Relaxed structures from a DFT study of the etch step (*O)3Si(OH) + H2O(g) + H2O(g) → (*O)2Si(OH)2 + *OH + H2O(g) (H2O breaking the Si-O back bond, with a second H2O as the proton's relay) on amorphous SiO2 with 4.1 OH per nm²

They can include metastable forms and reference structures, such as a clean host or a free molecule. Learned potentials proposed many of the starting structures, and made any amorphous part.

A slab (H14O61Si29), relaxed in r2SCAN+rVV10 with the first 34 atoms held:
104
Lattice="12.0481 0 0 -0.1842 12.0409 0 0 0 25" pbc="T T F"
H 6.495 8.504 6
H 1.397 2.37 6.221
H 5.891 4.253 6.189
H 11.44 11.547 6.236
O 0.269 11.59 6.618
O 0.771 2.226 6.933
O 8.161 3.645 7.092
H 10.634 4.226 7.212
Si 6.606 3.958 7.436
Si 6.571 8.685 7.449
Si 0.771 0.764 7.654
O 7.192 10.182 7.744
H 2.94 4.14 7.884
Si 9.444 3.98 8.027
O 5.941 2.668 8.148
O 7.549 7.546 8.092
O 5.076 8.57 8.086
O 2.237 0.405 8.21
O 6.488 5.182 8.481
O 9.145 0.083 8.704
O 11.695 0.874 8.784
O 9.067 5.368 8.81
O 3.884 10.753 8.875
O 9.703 2.679 8.951
Si 7.654 6.183 8.968
Si 7.948 10.878 9
Si 3.326 0.06 9.346
Si 10.2 1.178 9.301
Si 4.285 9.267 9.312
O 8.806 9.659 9.647
O 2.968 8.441 9.835
O 6.863 11.426 10.101
O 5.329 9.28 10.562
O 2.308 11.819 10.685
Si 2.959 4.273 9.351
O 2.983 5.87 9.491
Si 5.349 2.513 9.644
O 4.478 1.151 9.659
O 4.327 3.705 10.004
O 1.727 3.593 10.187
O 7.348 6.421 10.546
Si 2.869 7.022 10.588
O 6.603 2.64 10.655
O 10.277 1.059 10.905
Si 9.255 9.497 11.202
O 1.454 6.789 11.349
O 10.795 9.889 11.428
O 4.167 7.036 11.573
Si 1.271 3.263 11.719
O 9.005 8 11.727
Si 7.142 11.509 11.711
O 11.706 3.12 11.756
O 9.021 3.146 11.906
Si 4.983 8.415 11.916
Si 10.376 2.229 12.028
Si 7.522 2.5 11.976
Si 7.676 7.107 11.97
Si 2.042 0.273 12.147
O 8.337 10.496 12.069
O 7.816 0.929 12.158
O 2.005 1.901 12.238
O 0.363 11.76 12.324
O 6.431 8.024 12.489
O 1.697 4.529 12.678
Si 11.614 10.417 12.713
O 5.919 11.2 12.726
Si 1.243 6.091 12.799
O 3.991 9.248 12.873
O 0.564 9.208 13.12
O 6.699 3.045 13.249
O 7.966 6.1 13.201
O 2.801 11.626 13.272
O 11.782 6.153 13.405
O 10.478 1.542 13.476
O 2.086 7.066 13.809
O 10.646 10.898 13.926
Si 3.446 10.307 13.969
Si 1.338 8.434 14.324
Si 6.022 11.373 14.368
Si 10.683 0.36 14.557
Si 8.299 6.573 14.733
O 9.771 7.277 14.728
O 6.266 0.884 14.751
Si 6.522 2.47 14.768
H 4.739 3.805 14.898
Si 11.26 6.712 14.855
O 2.384 9.504 14.912
O 4.642 10.759 14.934
O 7.239 10.512 14.986
H 7.235 8.527 15.173
H 8.039 11.026 15.226
O 7.209 7.572 15.349
O -0.011 0.78 15.355
O 0.211 7.9 15.363
O 9.368 0.276 15.51
O 5.303 3.273 15.462
O 7.894 2.618 15.625
H 8.901 1.124 15.676
H 8.162 3.558 15.708
O 8.42 5.236 15.671
O 11.181 5.511 15.959
H 0.262 0.236 16.095
H 9.279 5.206 16.123
H 11.967 5.017 16.201

A slab (H14O61Si29), relaxed in r2SCAN+rVV10 with the first 34 atoms held:
104
Lattice="12.0481 0 0 -0.1842 12.0409 0 0 0 25" pbc="T T F"
H 6.495 8.504 6
H 1.397 2.37 6.221
H 5.891 4.253 6.189
H 11.44 11.547 6.235
O 0.269 11.591 6.618
O 0.771 2.226 6.933
O 8.161 3.645 7.092
H 10.633 4.226 7.212
Si 6.606 3.958 7.436
Si 6.571 8.685 7.449
Si 0.771 0.764 7.654
O 7.192 10.182 7.744
H 2.94 4.14 7.884
Si 9.444 3.98 8.027
O 5.941 2.668 8.148
O 7.549 7.546 8.092
O 5.076 8.57 8.086
O 2.237 0.405 8.21
O 6.488 5.182 8.481
O 9.145 0.083 8.704
O 11.695 0.874 8.784
O 9.067 5.368 8.81
O 3.884 10.753 8.875
O 9.703 2.679 8.951
Si 7.654 6.183 8.968
Si 7.948 10.878 9.001
Si 3.326 0.06 9.347
Si 10.2 1.178 9.301
Si 4.285 9.267 9.312
O 8.806 9.659 9.647
O 2.968 8.441 9.835
O 6.863 11.426 10.101
O 5.329 9.28 10.562
O 2.308 11.819 10.685
Si 2.958 4.269 9.351
O 2.977 5.868 9.491
Si 5.348 2.514 9.639
O 4.478 1.15 9.659
O 4.329 3.707 10.002
O 1.731 3.578 10.187
O 7.346 6.456 10.533
O 6.625 2.644 10.61
Si 2.861 7.021 10.587
O 10.258 1.025 10.904
Si 9.265 9.528 11.203
O 1.45 6.792 11.346
O 10.814 9.88 11.413
O 4.164 7.036 11.568
Si 1.287 3.252 11.725
Si 7.15 11.563 11.709
O 9.055 3.146 11.838
O 11.726 3.06 11.765
O 8.972 8.053 11.782
Si 4.977 8.411 11.916
Si 10.376 2.203 12.02
Si 7.525 2.577 11.956
Si 7.667 7.116 11.963
O 8.393 10.59 12.062
Si 2.055 0.271 12.155
O 7.705 0.998 12.207
O 2.035 1.899 12.251
O 0.363 11.781 12.324
O 6.415 7.998 12.514
O 1.673 4.532 12.67
Si 11.63 10.423 12.697
O 5.979 11.129 12.745
Si 1.214 6.092 12.795
O 4.007 9.248 12.891
O 7.946 5.998 13.1
O 0.591 9.236 13.11
O 6.776 3.308 13.183
H 6.902 4.267 13.2
O 11.737 6.182 13.346
O 2.804 11.61 13.28
O 10.404 1.522 13.479
O 2.05 7.063 13.815
O 10.625 10.887 13.893
Si 3.441 10.294 13.991
Si 1.305 8.429 14.334
Si 6.141 11.058 14.375
Si 10.684 0.337 14.549
H 8.021 9.858 14.47
Si 8.333 6.222 14.688
O 9.696 7.108 14.741
O 7.129 9.835 14.84
Si 11.244 6.647 14.851
O 2.383 9.479 14.924
O 4.665 10.75 14.942
O 6.881 0.404 14.974
O 0.037 0.594 15.32
O 0.126 7.911 15.319
H 6.936 7.877 15.27
H 8.185 3.992 15.413
O 8.714 4.804 15.354
O 7.137 6.953 15.476
O 9.434 0.294 15.567
H 0.24 1.472 15.65
O 11.419 5.445 15.917
H 10.621 4.901 15.988
Si 7.987 0.775 16.097
O 7.915 2.39 16.32
H 7.886 2.672 17.238
O 7.679 0.116 17.544
H 7.72 11.236 17.691
